Relaxed surfaces of V5Ga2C3 (R-3m)

Miller indices refer to the conventional cell with roughly a = 3.0 Å, c = 45.5 Å. A slab's termination, or an adsorbate's site, needn't be the most stable one. Unless it was free, the lattice is the bulk crystal's, which may come from another functional.

A (0001) slab (3 C, 2 Ga and 5 V atoms), relaxed in r2SCAN with the first 3 atoms held:
10
Lattice="2.9192 0 0 -1.4596 2.5281 0 0 0 27.6355" pbc="T T F"
V 0 0 11.574
Ga 0 1.685 13.672
V 0 0 15.778
Ga 0 0 7.266
V 0 1.685 9.374
C 1.46 0.843 10.474
C 1.46 0.843 16.828
V 0 1.685 18.045
C 0 0 19.319
V 1.46 0.843 20.289

A (01-12) slab (15 C, 10 Ga and 25 V atoms), relaxed in r2SCAN:
50
Lattice="2.9192 0 0 0 15.2747 0 0 0 28.6661" pbc="T T F"
Ga 0 4.322 7.399
V 1.46 2.198 8.139
C 0 0.961 8.533
V 1.46 6.243 8.557
C 0 7.409 9.204
V 1.46 15.058 9.425
Ga 1.46 4.069 9.921
C 0 13.656 9.932
V 1.46 8.288 10.25
V 0 1.883 10.427
V 1.46 12.609 10.713
V 0 6.095 10.9
C 1.46 0.736 11.149
Ga 0 10.382 11.148
C 1.46 7.108 11.844
V 0 14.733 11.874
Ga 0 3.802 12.321
C 1.46 13.405 12.5
V 0 8.094 12.791
V 1.46 1.628 12.924
V 0 12.252 13.23
V 1.46 5.807 13.365
C 0 0.488 13.648
Ga 1.46 10.082 13.777
C 0 6.801 14.333
V 1.46 14.438 14.333
Ga 1.46 3.519 14.889
C 0 13.113 15.018
V 1.46 7.794 15.301
V 0 1.349 15.436
V 1.46 11.973 15.742
V 0 5.507 15.875
C 1.46 0.196 16.166
Ga 0 9.799 16.345
C 1.46 6.493 16.822
V 0 14.143 16.792
Ga 0 3.219 17.518
C 1.46 12.865 17.517
V 0 7.506 17.766
V 1.46 0.992 17.953
V 0 11.718 18.239
V 1.46 5.313 18.416
Ga 1.46 9.532 18.745
C 0 15.219 18.734
V 1.46 13.817 19.241
C 0 6.192 19.462
V 1.46 7.358 20.109
C 0 12.64 20.133
V 1.46 11.403 20.527
Ga 0 9.279 21.267

A (01-15) slab (15 C, 10 Ga and 25 V atoms), relaxed in r2SCAN with the first 20 atoms held:
50
Lattice="2.9192 0 0 1.4596 15.7553 0 0 0 27.8885" pbc="T T F"
V 1.46 11.747 11.989
Ga 2.919 2.882 12.152
C 1.46 6.187 12.195
Ga 2.919 9.492 12.237
V 1.46 0.628 12.401
C 1.46 15.14 12.93
V 2.919 7.02 13.3
V 2.919 13.727 13.413
V 1.46 4.678 13.525
C 1.46 12.314 13.895
V 2.919 11.071 14.425
Ga 1.46 2.206 14.588
C 2.919 5.511 14.631
Ga 1.46 8.816 14.673
V 1.46 15.707 14.837
C 2.919 14.464 15.366
V 1.46 6.344 15.736
V 1.46 13.051 15.849
V 2.919 4.002 15.961
C 2.919 11.638 16.331
Ga 2.919 4.142 7.375
V 1.46 1.922 7.77
C 2.919 0.64 7.967
V 2.919 15.094 8.659
V 1.46 5.866 8.815
C 1.46 13.621 8.934
C 2.919 6.895 9.646
V 2.919 12.479 9.558
Ga 1.46 3.502 9.818
Ga 1.46 10.174 9.77
V 2.919 1.265 9.985
C 1.46 0.014 10.508
V 1.46 7.656 10.781
V 1.46 14.394 11.025
V 2.919 5.335 11.12
C 2.919 12.988 11.451
V 1.46 10.395 16.881
Ga 2.919 1.471 17.119
C 1.46 4.847 17.055
Ga 2.919 8.11 17.123
V 2.919 14.973 17.267
C 1.46 13.824 17.885
V 2.919 5.682 18.231
V 2.919 12.359 18.166
V 1.46 3.355 18.344
C 1.46 11.077 18.88
V 2.919 9.805 19.103
C 2.919 3.998 19.547
Ga 1.46 7.636 19.589
V 1.46 5.091 20.248

A (10-11) slab (15 C, 10 Ga and 25 V atoms), relaxed in r2SCAN with the first 25 atoms held:
50
Lattice="2.9192 0 0 -1.4596 15.2048 0 0 0 29.2342" pbc="T T F"
V 1.46 0.14 11.614
Ga 0 10.957 11.857
V 0 6.669 12.095
V 0 2.472 12.328
C 1.46 14.161 12.524
C 1.46 7.813 12.876
C 1.46 1.464 13.228
V 0 13.153 13.423
V 0 8.956 13.656
Ga 0 4.668 13.894
V 0 0.28 14.138
Ga 1.46 11.097 14.382
V 1.46 6.809 14.62
V 1.46 2.612 14.853
C 0 14.301 15.048
C 0 7.953 15.4
C 0 1.604 15.753
V 1.46 13.293 15.948
V 1.46 9.096 16.181
Ga 1.46 4.808 16.419
V 1.46 0.42 16.662
Ga 0 11.237 16.906
V 0 6.949 17.144
V 0 2.752 17.377
C 1.46 14.441 17.572
V 0 2.17 7.582
C 1.46 1.024 8.108
Ga 0 4.52 8.803
V 0 0.028 9.216
V 1.46 2.318 9.759
V 1.46 6.542 9.766
C 0 13.935 9.943
C 0 7.778 10.245
C 0 1.31 10.71
V 1.46 13.053 10.903
V 1.46 8.783 11.158
Ga 1.46 4.478 11.331
C 1.46 8.072 17.909
C 1.46 1.81 18.328
V 0 13.446 18.472
V 0 9.219 18.68
Ga 0 4.949 18.974
V 0 0.527 19.07
Ga 1.46 11.375 19.329
V 1.46 7.133 19.665
C 0 14.706 20.158
C 0 8.165 20.554
V 1.46 13.55 20.756
V 1.46 9.428 21.009
Ga 0 11.54 21.814

A (01-18) slab (15 C, 10 Ga and 25 V atoms), relaxed in r2SCAN:
50
Lattice="2.9192 0 0 0 16.611 0 0 0 26.234" pbc="T T F"
V 0 0.261 7.505
Ga 0 14.282 7.936
C 0 10.778 8.11
V 1.46 12.068 8.083
C 1.46 1.171 8.378
V 1.46 9.407 8.63
C 0 7.918 8.685
Ga 0 4.417 8.986
V 1.46 6.7 9.136
V 0 1.747 9.624
V 1.46 16.001 9.57
V 0 11.16 10.19
Ga 1.46 13.454 10.294
C 1.46 9.841 10.548
C 0 0.104 10.79
V 0 8.398 10.862
C 1.46 6.941 11.075
Ga 1.46 3.375 11.243
V 0 5.631 11.44
V 0 15.031 11.904
V 1.46 0.762 12.001
V 1.46 10.164 12.505
Ga 0 12.417 12.591
C 0 8.85 12.85
V 1.46 7.377 13.117
C 1.46 15.682 13.117
C 0 5.904 13.384
Ga 0 2.337 13.643
V 1.46 4.59 13.729
V 1.46 13.991 14.233
V 0 16.333 14.33
V 0 9.122 14.794
Ga 1.46 11.379 14.991
C 1.46 7.812 15.159
V 0 6.356 15.372
C 0 14.649 15.444
C 1.46 4.913 15.686
Ga 1.46 1.299 15.94
V 0 3.593 16.044
V 0 13.006 16.61
V 1.46 15.364 16.664
V 1.46 8.054 17.098
Ga 0 10.337 17.248
C 0 6.835 17.549
V 1.46 5.347 17.604
C 1.46 13.582 17.856
C 0 3.975 18.124
V 1.46 2.686 18.151
Ga 0 0.471 18.298
V 0 14.493 18.729
